Relaxed crystal structures

KYbP2O7·2H2O (P21/c), relaxed in r2SCAN:
{"group": "P2_1/c", "cell": {"a": 7.69, "b": 10.395, "c": 9.996, "beta": 93.02}, "sites": [["K", "4e", 0.2469, 0.2197, 0.349], ["Yb", "4e", 0.2502, 0.6204, 0.1711], ["H", "4e", 0.0339, 0.1888, 0.0368], ["H", "4e", 0.2137, 0.4956, 0.4549], ["H", "4e", 0.0735, 0.0749, 0.1309], ["H", "4e", 0.3464, -0.1122, 0.9599], ["P", "4e", 0.1043, 0.6052, 0.8336], ["P", "4e", 0.4663, 0.6481, 0.8746], ["O", "4e", 0.002, 0.5101, 0.2144], ["O", "4e", 0.0871, 0.7161, 0.7349], ["O", "4e", 0.0767, 0.6461, 0.9769], ["O", "4e", 0.1218, 0.1229, 0.0572], ["O", "4e", 0.2799, 0.555, 0.4006], ["O", "4e", 0.3042, 0.5531, 0.8308], ["O", "4e", 0.3701, 0.0691, 0.637], ["O", "4e", 0.4368, 0.6907, 0.0171], ["O", "4e", 0.4569, 0.74, 0.2778]]}

K3PO4 (P213), relaxed in r2SCAN:
{"group": "P2_13", "cell": {"a": 8.065}, "sites": [["K", "4a", 0.2792, 0.2792, 0.2792], ["K", "4a", 0.7599, 0.7599, 0.7599], ["K", "4a", 0.5289, 0.5289, 0.5289], ["P", "4a", 0.9835, 0.9835, 0.9835], ["O", "4a", 0.0938, 0.0938, 0.0938], ["O", "12b", 0.7982, 0.0331, 0.0022]]}

Yb5(PO4)3(OH) (P63), relaxed in r2SCAN:
{"group": "P6_3", "cell": {"a": 9.471, "c": 6.919}, "sites": [["Yb", "2b", "1/3", "2/3", 0.0015], ["Yb", "2b", "1/3", "2/3", 0.4975], ["Yb", "6c", 0.2423, 0.9895, 0.2498], ["P", "6c", 0.401, 0.368, 0.2481], ["O", "6c", 0.3269, 0.4804, 0.2468], ["O", "6c", 0.5895, 0.4678, 0.2525], ["O", "6c", 0.352, 0.259, 0.0668], ["O", "6c", 0.3436, 0.2554, 0.4268], ["O", "2a", 0, 0, 0.2074], ["H", "2a", 0, 0, 0.0656]]}

K3PO4 (Pnma), relaxed in r2SCAN:
{"group": "Pnma", "cell": {"a": 11.174, "b": 8.065, "c": 5.948}, "sites": [["K", "4c", 0.0687, 0.25, 0.135], ["K", "8d", 0.1438, 0.0078, 0.6954], ["P", "4c", 0.3849, 0.25, 0.7836], ["O", "4c", 0.2675, 0.25, 0.9226], ["O", "4c", 0.4921, 0.25, 0.9505], ["O", "8d", 0.1097, 0.5922, 0.1356]]}

K3PO4 (Pnma), relaxed in r2SCAN:
{"group": "Pnma", "cell": {"a": 7.554, "b": 8.912, "c": 7.611}, "sites": [["K", "4c", 0.1762, 0.25, 0.0627], ["K", "8d", 0.0372, 0.5346, 0.2775], ["P", "4c", 0.2249, 0.25, 0.5114], ["O", "4c", 0.0333, 0.25, 0.4374], ["O", "4c", 0.2171, 0.25, 0.7155], ["O", "8d", 0.1779, 0.6065, 0.9489]]}

K3Yb2(PO4)3 (Ia-3d), relaxed in r2SCAN:
{"group": "Ia-3d", "cell": {"a": 12.854}, "sites": [["K", "24c", 0.125, 0, 0.25], ["Yb", "16a", 0, 0, 0], ["P", "24d", 0.375, 0, 0.25], ["O", "96h", 0.9466, 0.0388, 0.1611]]}

K4(O2)3 (C2), relaxed in r2SCAN:
{"group": "C2", "cell": {"a": 12.203, "b": 8.669, "c": 8.768, "beta": 133.52}, "sites": [["K", "4c", 0.0548, 0, 0.3552], ["K", "4c", 0.0643, 0.6075, 0.2646], ["K", "4c", 0.1985, 0.2555, 0.145], ["K", "4c", 0.2012, 0.3539, 0.7627], ["O", "2a", 0, 0.0058, 0], ["O", "2a", 0, 0.8446, 0], ["O", "2b", 0, 0.5868, 0.5], ["O", "2b", 0, 0.7468, 0.5], ["O", "4c", 0.0419, 0.3006, 0.2709], ["O", "4c", 0.1945, 0.308, 0.4478], ["O", "4c", 0.2195, 0.0503, 0.7653], ["O", "4c", 0.2423, 0.5609, 0.0457]]}

K2O2 (P-62m), relaxed in r2SCAN:
{"group": "P-62m", "cell": {"a": 7.006, "c": 5.053}, "sites": [["K", "3f", 0.2936, 0, 0], ["K", "3g", 0.6321, 0, 0.5], ["O", "2e", 0, 0, 0.3509], ["O", "4h", "1/3", "2/3", 0.1508]]}

K4(PO4)(OH) (P213), relaxed in r2SCAN:
{"group": "P2_13", "cell": {"a": 9.138}, "sites": [["K", "12b", 0.3572, 0.2781, 0.0388], ["K", "4a", 0.4085, 0.4085, 0.4085], ["P", "4a", 0.8267, 0.8267, 0.8267], ["O", "4a", 0.7295, 0.7295, 0.7295], ["O", "12b", 0.9819, 0.841, 0.7577], ["O", "4a", 0.1249, 0.1249, 0.1249], ["H", "4a", 0.0645, 0.0645, 0.0645]]}

K3Yb(OH)6 (C2/c), relaxed in r2SCAN:
{"group": "C2/c", "cell": {"a": 9.847, "b": 11.434, "c": 7.121, "beta": 100.1}, "sites": [["K", "4e", 0, 0.1307, 0.25], ["K", "8f", 0.1779, 0.4571, 0.3527], ["Yb", "4c", 0.25, 0.25, 0], ["O", "8f", 0.0609, 0.3507, 0.0267], ["O", "8f", 0.1306, 0.0858, 0.9125], ["O", "8f", 0.2294, 0.3093, 0.6946], ["H", "8f", 0.0139, 0.3462, 0.5806], ["H", "8f", 0.0337, 0.1012, 0.8741], ["H", "8f", 0.1827, 0.2586, 0.5964]]}

KPO3 (P213), relaxed in BEEF-vdW:
{"group": "P2_13", "cell": {"a": 10.279}, "sites": [["K", "4a", 0.2259, 0.2259, 0.2259], ["K", "4a", 0.8422, 0.8422, 0.8422], ["K", "4a", 0.4458, 0.4458, 0.4458], ["P", "12b", 0.1605, 0.9287, 1.0212], ["O", "12b", 0.2971, 0.9101, 0.0659], ["O", "12b", 0.0993, 0.8295, 0.9339], ["O", "12b", 0.1522, 0.0731, 0.9536]]}

KPO3 (P213), relaxed in r2SCAN:
{"group": "P2_13", "cell": {"a": 10.118}, "sites": [["K", "4a", 0.2281, 0.2281, 0.2281], ["K", "4a", 0.8428, 0.8428, 0.8428], ["K", "4a", 0.444, 0.444, 0.444], ["P", "12b", 0.1607, 0.9276, 0.0205], ["O", "12b", 0.2988, 0.9077, 0.0646], ["O", "12b", 0.0978, 0.8281, 0.9322], ["O", "12b", 0.1522, 0.0729, 0.9529]]}
